Relaxed surfaces of CrWTa5C5 (P4/nmm)

Miller indices refer to the conventional cell with roughly a = 3.2 Å, c = 28.4 Å. A slab's termination, or an adsorbate's site, needn't be the most stable one. Unless it was free, the lattice is the bulk crystal's, which may come from another functional.

A (001) slab (10 C, 2 Cr, 10 Ta and 2 W atoms, net moment 0.1 μB), relaxed in r2SCAN with the first 16 atoms held:
24
Lattice="3.1566 0 0 0 3.1566 0 0 0 41.1059" pbc="T T F"
W 0 1.578 11.704
W 1.578 0 13.13
C 1.578 0 15.213
Ta 0 1.578 15.152
Ta 1.578 0 17.351
C 0 1.578 17.384
C 1.578 0 19.596
Ta 0 1.578 19.641
Ta 1.578 0 21.836
C 0 1.578 21.845
Ta 0 1.578 23.999
C 1.578 0 24.051
Cr 1.578 0 26.049
Cr 0 1.578 27.203
C 0 1.578 29.201
Ta 1.578 0 29.253
C 1.578 0 7.42
Ta 0 1.578 7.584
C 0 1.578 9.595
Ta 1.578 0 9.756
C 1.578 0 31.429
Ta 0 1.578 31.384
Ta 1.578 0 33.506
C 0 1.578 33.712

A (001) slab (10 C, 2 Cr, 10 Ta and 2 W atoms, net moment 0.8 μB), relaxed in r2SCAN with the first 15 atoms held:
24
Lattice="3.1566 0 0 0 3.1566 0 0 0 41.1235" pbc="T T F"
Cr 0 1.578 12.817
C 0 1.578 14.815
Ta 1.578 0 14.867
C 1.578 0 17.021
Ta 0 1.578 17.03
Ta 1.578 0 19.225
C 0 1.578 19.27
C 1.578 0 21.482
Ta 0 1.578 21.515
Ta 1.578 0 23.715
C 0 1.578 23.653
W 0 1.578 25.736
W 1.578 0 27.163
C 1.578 0 29.246
Ta 0 1.578 29.184
C 0 1.578 7.452
Ta 1.578 0 7.6
C 1.578 0 9.629
Ta 0 1.578 9.746
Cr 1.578 0 11.625
Ta 1.578 0 31.369
C 0 1.578 31.431
Ta 0 1.578 33.518
C 1.578 0 33.699

A (110) slab (50 C, 10 Cr, 50 Ta and 10 W atoms), relaxed in r2SCAN:
120
Lattice="4.4642 0 0 0 28.4184 0 0 0 23.8283" pbc="T T F"
C 1.116 11.435 7.274
C 3.348 16.984 7.274
C 1.116 2.626 7.395
C 3.348 4.81 7.369
C 1.116 7.05 7.388
C 3.348 9.261 7.417
W 1.116 13.501 7.436
W 3.348 14.918 7.436
C 1.116 19.158 7.418
C 3.348 21.368 7.388
C 1.116 23.609 7.368
C 3.348 25.792 7.395
Cr 1.116 0.623 7.61
Ta 3.348 2.699 7.598
Ta 1.116 4.832 7.589
Ta 3.348 7.042 7.593
Ta 1.116 9.256 7.584
Ta 3.348 11.398 7.552
Ta 1.116 17.02 7.552
Ta 3.348 19.162 7.584
Ta 1.116 21.377 7.593
Ta 3.348 23.586 7.589
Ta 1.116 25.72 7.598
Cr 3.348 27.795 7.609
W 3.348 13.536 9.631
W 1.116 14.882 9.631
Cr 3.348 0.567 9.744
Ta 1.116 2.626 9.732
C 3.348 2.6 9.679
C 1.116 4.802 9.694
Ta 3.348 4.821 9.686
Ta 1.116 7.007 9.709
C 3.348 7.055 9.689
C 1.116 9.271 9.681
Ta 3.348 9.282 9.717
C 3.348 11.428 9.675
Ta 1.116 11.53 9.658
Ta 3.348 16.888 9.658
C 1.116 16.991 9.675
Ta 1.116 19.136 9.717
C 3.348 19.148 9.681
C 1.116 21.364 9.689
Ta 3.348 21.412 9.709
Ta 1.116 23.597 9.686
C 3.348 23.616 9.694
C 1.116 25.818 9.679
Ta 3.348 25.793 9.732
Cr 1.116 27.852 9.745
Cr 1.116 0.588 11.914
C 1.116 2.595 11.914
Ta 3.348 2.637 11.914
Ta 1.116 4.821 11.914
C 3.348 4.795 11.914
Ta 3.348 7.006 11.914
C 1.116 7.061 11.914
Ta 1.116 9.306 11.914
C 3.348 9.283 11.914
C 1.116 11.447 11.914
Ta 3.348 11.523 11.914
W 1.116 13.524 11.914
W 3.348 14.894 11.914
Ta 1.116 16.895 11.914
C 3.348 16.972 11.914
C 1.116 19.135 11.914
Ta 3.348 19.112 11.914
Ta 1.116 21.412 11.914
C 3.348 21.358 11.914
C 1.116 23.623 11.914
Ta 3.348 23.598 11.914
Ta 1.116 25.781 11.914
C 3.348 25.824 11.914
Cr 3.348 27.83 11.914
Cr 3.348 0.567 14.084
Ta 1.116 2.626 14.096
C 3.348 2.6 14.149
C 1.116 4.802 14.134
Ta 3.348 4.821 14.142
Ta 1.116 7.007 14.119
C 3.348 7.055 14.14
C 1.116 9.271 14.147
Ta 3.348 9.282 14.111
Ta 1.116 19.136 14.111
C 3.348 19.148 14.147
C 1.116 21.364 14.14
Ta 3.348 21.412 14.119
Ta 1.116 23.597 14.142
C 3.348 23.616 14.134
C 1.116 25.818 14.149
Ta 3.348 25.793 14.096
Cr 1.116 27.852 14.083
C 3.348 11.428 14.154
Ta 1.116 11.53 14.171
W 3.348 13.536 14.197
W 1.116 14.882 14.197
Ta 3.348 16.888 14.171
C 1.116 16.991 14.154
Cr 1.116 0.623 16.218
Ta 3.348 2.699 16.23
Ta 1.116 4.832 16.239
Ta 3.348 7.042 16.235
Ta 1.116 9.256 16.245
Ta 3.348 19.162 16.244
Ta 1.116 21.377 16.235
Ta 3.348 23.586 16.239
Ta 1.116 25.72 16.23
Cr 3.348 27.795 16.219
Ta 3.348 11.398 16.276
Ta 1.116 17.02 16.276
C 1.116 2.626 16.433
C 1.116 7.05 16.441
C 3.348 9.261 16.411
W 1.116 13.501 16.392
W 3.348 14.918 16.392
C 1.116 19.158 16.411
C 3.348 21.368 16.441
C 3.348 25.792 16.433
C 3.348 4.81 16.46
C 1.116 23.609 16.46
C 1.116 11.435 16.554
C 3.348 16.984 16.554

A (001) slab with H added as an adsorbate (40 C, 8 Cr, 1 H, 40 Ta and 8 W atoms, net moment 0.5 μB), relaxed in r2SCAN with the first 48 atoms held:
97
Lattice="6.3133 0 0 0 6.3133 0 0 0 41.1059" pbc="T T F"
C 1.578 0 6.17
C 4.735 0 6.17
C 1.578 3.157 6.17
C 4.735 3.157 6.17
Ta 0 1.578 6.334
Ta 3.157 1.578 6.334
Ta 0 4.735 6.334
Ta 3.157 4.735 6.334
C 0 1.578 8.345
C 3.157 1.578 8.345
C 0 4.735 8.345
C 3.157 4.735 8.345
Ta 1.578 0 8.506
Ta 4.735 0 8.506
Ta 1.578 3.157 8.506
Ta 4.735 3.157 8.506
W 0 1.578 10.454
W 3.157 1.578 10.454
W 0 4.735 10.454
W 3.157 4.735 10.454
W 1.578 0 11.88
W 4.735 0 11.88
W 1.578 3.157 11.88
W 4.735 3.157 11.88
Ta 0 1.578 13.902
Ta 3.157 1.578 13.902
Ta 0 4.735 13.902
Ta 3.157 4.735 13.902
C 1.578 0 13.963
C 4.735 0 13.963
C 1.578 3.157 13.963
C 4.735 3.157 13.963
Ta 1.578 0 16.101
Ta 4.735 0 16.101
C 0 1.578 16.134
C 3.157 1.578 16.134
Ta 1.578 3.157 16.101
Ta 4.735 3.157 16.101
C 0 4.735 16.134
C 3.157 4.735 16.134
C 1.578 0 18.346
C 4.735 0 18.346
C 1.578 3.157 18.346
C 4.735 3.157 18.346
Ta 0 1.578 18.391
Ta 3.157 1.578 18.391
Ta 0 4.735 18.391
Ta 3.157 4.735 18.391
Ta 1.578 0 20.587
Ta 4.735 0 20.587
C 0 1.578 20.601
C 3.157 1.578 20.601
Ta 1.578 3.157 20.587
Ta 4.735 3.157 20.587
C 0 4.735 20.601
C 3.157 4.735 20.601
C 1.578 0 22.808
C 4.735 0 22.807
Ta 0 1.578 22.755
Ta 3.156 1.578 22.755
C 1.578 3.157 22.807
C 4.735 3.157 22.807
Ta 0 4.735 22.755
Ta 3.156 4.735 22.755
Cr 1.578 0 24.807
Cr 4.735 0 24.804
Cr 1.578 3.157 24.804
Cr 4.735 3.157 24.803
Cr 3.161 1.583 25.96
Cr 6.309 1.583 25.96
Cr 3.161 4.731 25.96
Cr 6.309 4.731 25.96
Ta 1.578 0 27.974
Ta 4.735 0 28.024
C 3.16 1.582 27.954
C 6.31 1.582 27.954
Ta 1.578 3.157 28.024
Ta 4.735 3.157 28.031
C 3.16 4.731 27.954
C 6.31 4.731 27.954
Ta 0.062 1.516 30.149
Ta 3.095 1.516 30.149
Ta 0.062 4.797 30.149
Ta 3.095 4.797 30.149
C 1.578 0 30.17
C 4.735 0 30.195
C 1.578 3.157 30.195
C 4.735 3.157 30.187
Ta 4.735 3.157 32.231
Ta 4.735 0 32.275
Ta 1.578 3.157 32.275
C 3.167 1.589 32.448
C 6.303 1.589 32.448
C 3.167 4.724 32.448
C 6.303 4.724 32.448
Ta 1.578 0 32.484
H 1.578 0 34.28

A (001) slab with S added as an adsorbate (40 C, 8 Cr, 1 S, 40 Ta and 8 W atoms, net moment 1.3 μB), relaxed in r2SCAN with the first 48 atoms held:
97
Lattice="6.3133 0 0 0 6.3133 0 0 0 41.1059" pbc="T T F"
C 1.578 0 6.17
C 4.735 0 6.17
C 1.578 3.157 6.17
C 4.735 3.157 6.17
Ta 0 1.578 6.334
Ta 3.157 1.578 6.334
Ta 0 4.735 6.334
Ta 3.157 4.735 6.334
C 0 1.578 8.345
C 3.157 1.578 8.345
C 0 4.735 8.345
C 3.157 4.735 8.345
Ta 1.578 0 8.506
Ta 4.735 0 8.506
Ta 1.578 3.157 8.506
Ta 4.735 3.157 8.506
W 0 1.578 10.454
W 3.157 1.578 10.454
W 0 4.735 10.454
W 3.157 4.735 10.454
W 1.578 0 11.88
W 4.735 0 11.88
W 1.578 3.157 11.88
W 4.735 3.157 11.88
Ta 0 1.578 13.902
Ta 3.157 1.578 13.902
Ta 0 4.735 13.902
Ta 3.157 4.735 13.902
C 1.578 0 13.963
C 4.735 0 13.963
C 1.578 3.157 13.963
C 4.735 3.157 13.963
Ta 1.578 0 16.101
Ta 4.735 0 16.101
C 0 1.578 16.134
C 3.157 1.578 16.134
Ta 1.578 3.157 16.101
Ta 4.735 3.157 16.101
C 0 4.735 16.134
C 3.157 4.735 16.134
C 1.578 0 18.346
C 4.735 0 18.346
C 1.578 3.157 18.346
C 4.735 3.157 18.346
Ta 0 1.578 18.391
Ta 3.157 1.578 18.391
Ta 0 4.735 18.391
Ta 3.157 4.735 18.391
Ta 1.578 0 20.586
Ta 4.735 0 20.586
C 0 1.578 20.6
C 3.157 1.578 20.6
Ta 1.578 3.157 20.586
Ta 4.735 3.157 20.586
C 0 4.735 20.6
C 3.157 4.735 20.6
C 1.578 0 22.806
C 4.735 0 22.805
Ta 0.001 1.578 22.754
Ta 3.156 1.578 22.754
C 1.578 3.157 22.805
C 4.735 3.157 22.804
Ta 0.001 4.736 22.754
Ta 3.156 4.736 22.754
Cr 1.578 0 24.801
Cr 4.735 0 24.8
Cr 1.578 3.157 24.8
Cr 4.735 3.157 24.796
Cr 3.163 1.585 25.958
Cr 6.307 1.585 25.958
Cr 3.163 4.729 25.958
Cr 6.307 4.729 25.958
Ta 1.578 0 27.903
C 3.158 1.58 27.946
C 6.312 1.58 27.946
C 3.158 4.733 27.946
C 6.312 4.733 27.946
Ta 4.735 0 28.011
Ta 1.578 3.157 28.011
Ta 4.735 3.157 28.002
Ta 0.064 1.514 30.129
Ta 3.092 1.514 30.129
Ta 0.064 4.799 30.129
Ta 3.092 4.799 30.129
C 1.578 0 30.177
C 4.735 0 30.176
C 1.578 3.157 30.176
C 4.735 3.157 30.171
Ta 4.735 3.157 32.217
Ta 4.735 0 32.264
Ta 1.578 3.157 32.264
C 3.17 1.591 32.409
C 6.3 1.591 32.409
C 3.17 4.722 32.409
C 6.3 4.722 32.409
Ta 1.578 0 32.834
S 1.578 0 35.014

A (001) slab with S added as an adsorbate (40 C, 8 Cr, 1 S, 40 Ta and 8 W atoms, net moment 0.7 μB), relaxed in r2SCAN with the first 48 atoms held:
97
Lattice="6.3133 0 0 0 6.3133 0 0 0 41.1059" pbc="T T F"
C 1.578 0 6.17
C 4.735 0 6.17
C 1.578 3.157 6.17
C 4.735 3.157 6.17
Ta 0 1.578 6.334
Ta 3.157 1.578 6.334
Ta 0 4.735 6.334
Ta 3.157 4.735 6.334
C 0 1.578 8.345
C 3.157 1.578 8.345
C 0 4.735 8.345
C 3.157 4.735 8.345
Ta 1.578 0 8.506
Ta 4.735 0 8.506
Ta 1.578 3.157 8.506
Ta 4.735 3.157 8.506
W 0 1.578 10.454
W 3.157 1.578 10.454
W 0 4.735 10.454
W 3.157 4.735 10.454
W 1.578 0 11.88
W 4.735 0 11.88
W 1.578 3.157 11.88
W 4.735 3.157 11.88
Ta 0 1.578 13.902
Ta 3.157 1.578 13.902
Ta 0 4.735 13.902
Ta 3.157 4.735 13.902
C 1.578 0 13.963
C 4.735 0 13.963
C 1.578 3.157 13.963
C 4.735 3.157 13.963
Ta 1.578 0 16.101
Ta 4.735 0 16.101
C 0 1.578 16.134
C 3.157 1.578 16.134
Ta 1.578 3.157 16.101
Ta 4.735 3.157 16.101
C 0 4.735 16.134
C 3.157 4.735 16.134
C 1.578 0 18.346
C 4.735 0 18.346
C 1.578 3.157 18.346
C 4.735 3.157 18.346
Ta 0 1.578 18.391
Ta 3.157 1.578 18.391
Ta 0 4.735 18.391
Ta 3.157 4.735 18.391
C 0 1.576 20.599
C 3.157 1.577 20.6
Ta 1.58 3.156 20.586
Ta 4.734 3.156 20.586
C 0 4.733 20.599
C 3.157 4.733 20.6
Ta 1.58 6.311 20.586
Ta 4.734 6.311 20.586
Ta 0 1.575 22.752
Ta 3.157 1.575 22.753
C 1.578 3.153 22.806
C 4.735 3.153 22.806
Ta 0 4.732 22.752
Ta 3.157 4.732 22.753
C 1.578 6.311 22.807
C 4.735 6.311 22.807
Cr 1.577 3.15 24.802
Cr 4.736 3.15 24.802
Cr 1.575 6.31 24.803
Cr 4.738 6.31 24.803
Cr 3.157 4.735 25.946
Cr 0 1.571 25.973
Cr 3.157 1.574 25.955
Cr 0 4.724 25.957
C 3.157 1.576 27.94
C 0 4.732 27.938
C 3.157 4.736 27.934
C 0 1.576 27.982
Ta 1.585 3.154 28.008
Ta 4.728 3.154 28.008
Ta 1.58 6.31 27.988
Ta 4.734 6.31 27.988
Ta 3.157 1.515 30.14
Ta 0 1.555 30.147
Ta 3.157 4.737 30.138
Ta 0 4.778 30.129
C 1.578 3.148 30.159
C 4.736 3.148 30.159
C 1.575 6.309 30.183
C 4.738 6.309 30.183
Ta 1.616 3.211 32.222
Ta 4.698 3.211 32.222
Ta 1.621 6.279 32.32
Ta 4.693 6.279 32.32
C 0 4.699 32.379
C 0 1.637 32.484
C 3.157 1.599 32.47
C 3.157 4.752 32.521
S 0 0.872 34.131

A (001) slab (40 C, 8 Cr, 40 Ta and 8 W atoms, net moment 0.5 μB), relaxed in r2SCAN with the first 48 atoms held:
96
Lattice="6.3133 0 0 0 6.3133 0 0 0 41.1059" pbc="T T F"
C 1.578 0 6.17
C 4.735 0 6.17
C 1.578 3.157 6.17
C 4.735 3.157 6.17
Ta 0 1.578 6.334
Ta 3.157 1.578 6.334
Ta 0 4.735 6.334
Ta 3.157 4.735 6.334
C 0 1.578 8.345
C 3.157 1.578 8.345
C 0 4.735 8.345
C 3.157 4.735 8.345
Ta 1.578 0 8.506
Ta 4.735 0 8.506
Ta 1.578 3.157 8.506
Ta 4.735 3.157 8.506
W 0 1.578 10.454
W 3.157 1.578 10.454
W 0 4.735 10.454
W 3.157 4.735 10.454
W 1.578 0 11.88
W 4.735 0 11.88
W 1.578 3.157 11.88
W 4.735 3.157 11.88
Ta 0 1.578 13.902
Ta 3.157 1.578 13.902
Ta 0 4.735 13.902
Ta 3.157 4.735 13.902
C 1.578 0 13.963
C 4.735 0 13.963
C 1.578 3.157 13.963
C 4.735 3.157 13.963
Ta 1.578 0 16.101
Ta 4.735 0 16.101
C 0 1.578 16.134
C 3.157 1.578 16.134
Ta 1.578 3.157 16.101
Ta 4.735 3.157 16.101
C 0 4.735 16.134
C 3.157 4.735 16.134
C 1.578 0 18.346
C 4.735 0 18.346
C 1.578 3.157 18.346
C 4.735 3.157 18.346
Ta 0 1.578 18.391
Ta 3.157 1.578 18.391
Ta 0 4.735 18.391
Ta 3.157 4.735 18.391
Ta 1.578 0 20.585
Ta 4.735 0 20.586
C 0 1.578 20.6
C 3.157 1.578 20.6
Ta 1.578 3.157 20.586
Ta 4.735 3.157 20.587
C 0 4.735 20.6
C 3.157 4.735 20.6
C 1.578 0 22.808
C 4.735 0 22.808
Ta 0 1.578 22.752
Ta 3.157 1.578 22.752
C 1.578 3.157 22.808
C 4.735 3.157 22.807
Ta 0 4.735 22.752
Ta 3.157 4.735 22.752
Cr 1.578 0 24.804
Cr 4.735 0 24.803
Cr 1.578 3.157 24.803
Cr 4.735 3.157 24.804
Cr 0 1.579 25.959
Cr 3.157 1.579 25.959
Cr 0 4.735 25.959
Cr 3.157 4.735 25.959
C 0 1.578 27.944
C 3.157 1.578 27.944
C 0 4.735 27.944
C 3.157 4.735 27.944
Ta 1.578 0 28.021
Ta 4.735 0 28.02
Ta 1.578 3.157 28.02
Ta 4.735 3.157 28.018
Ta 0 1.578 30.144
Ta 3.156 1.578 30.144
Ta 0 4.735 30.144
Ta 3.156 4.735 30.144
C 1.578 0 30.193
C 4.735 0 30.195
C 1.578 3.157 30.195
C 4.735 3.157 30.196
Ta 1.578 0 32.272
Ta 4.735 0 32.273
Ta 1.578 3.157 32.273
Ta 4.735 3.157 32.273
C 0 1.578 32.476
C 3.157 1.578 32.476
C 0 4.735 32.476
C 3.157 4.735 32.476
